Relaxed crystal structures

K2Zn3InAs4 (Cm), relaxed in r2SCAN+rVV10:
{"group": "Cm", "cell": {"a": 17.812, "b": 4.143, "c": 7.198, "beta": 113.85}, "sites": [["K", "2a", 0, 0, 0], ["K", "2a", 0.4924, 0, 0.499], ["Zn", "2a", 0.1802, 0, 0.8439], ["Zn", "2a", 0.2907, 0, 0.6251], ["Zn", "2a", 0.6857, 0, 0.3622], ["In", "2a", 0.8035, 0, 0.1411], ["As", "2a", 0.1353, 0, 0.4723], ["As", "2a", 0.356, 0, 0.0037], ["As", "2a", 0.6391, 0, 0.9755], ["As", "2a", 0.8489, 0, 0.5377]]}

KRh2As2 (I4/mmm), relaxed in r2SCAN+rVV10:
{"group": "I4/mmm", "cell": {"a": 3.983, "c": 13.202}, "sites": [["K", "2a", 0, 0, 0], ["Rh", "4d", 0, 0.5, 0.25], ["As", "4e", 0, 0, 0.3544]]}

K2ThAs2 (P-3m1), relaxed in PBE:
{"group": "P-3m1", "cell": {"a": 4.525, "c": 11.523}, "sites": [["Th", "1a", 0, 0, 0], ["As", "2d", "1/3", "2/3", 0.1326], ["K", "2d", "1/3", "2/3", 0.7033]]}

KVNiAs2 (I-4m2), relaxed in PBE:
{"group": "I-4m2", "cell": {"a": 3.9, "c": 14.063}, "sites": [["K", "2a", 0, 0, 0], ["V", "2c", 0, 0.5, 0.25], ["Ni", "2d", 0, 0.5, 0.75], ["As", "4e", 0, 0, 0.3508]]}

KTiCuAs2 (I-4m2), relaxed in r2SCAN+rVV10:
{"group": "I-4m2", "cell": {"a": 4.026, "c": 13.801}, "sites": [["K", "2a", 0, 0, 0], ["Ti", "2c", 0, 0.5, 0.25], ["Cu", "2d", 0, 0.5, 0.75], ["As", "4e", 0, 0, 0.3538]]}

KTiCuAs2 (I-4m2), relaxed in r2SCANh:
{"group": "I-4m2", "cell": {"a": 4.042, "c": 14.01}, "sites": [["K", "2a", 0, 0, 0], ["Ti", "2c", 0, 0.5, 0.25], ["Cu", "2d", 0, 0.5, 0.75], ["As", "4e", 0, 0, 0.3515]]}

KThBe2As3 (I4mm), relaxed in PBE:
{"group": "I4mm", "cell": {"a": 3.75, "c": 21.5}, "sites": [["Be", "4b", 0, 0.5, 0], ["As", "2a", 0, 0, 0.0681], ["As", "2a", 0, 0, 0.2234], ["As", "2a", 0, 0, 0.4407], ["Th", "2a", 0, 0, 0.6546], ["K", "2a", 0, 0, 0.8413]]}

KCuSiAs2 (I-4m2), relaxed in r2SCAN+rVV10:
{"group": "I-4m2", "cell": {"a": 3.85, "c": 14.292}, "sites": [["K", "2a", 0, 0, 0], ["Si", "2c", 0, 0.5, 0.25], ["Cu", "2d", 0, 0.5, 0.75], ["As", "4e", 0, 0, 0.3569]]}

K2Be3SiAs4 (C222), relaxed in PBE:
{"group": "C222", "cell": {"a": 5.359, "b": 14.487, "c": 5.364}, "sites": [["Si", "2a", 0, 0, 0], ["Be", "2b", 0, 0.5, 0], ["Be", "2c", 0.5, 0, 0.5], ["Be", "2d", 0, 0, 0.5], ["K", "4k", 0.25, 0.25, 0.755], ["As", "8l", 0.2527, 0.097, 0.2532]]}

KBeGaAs2 (I-4m2), relaxed in r2SCAN+rVV10:
{"group": "I-4m2", "cell": {"a": 3.897, "c": 14.255}, "sites": [["K", "2a", 0, 0, 0], ["Ga", "2c", 0, 0.5, 0.25], ["Be", "2d", 0, 0.5, 0.75], ["As", "4e", 0, 0, 0.3534]]}
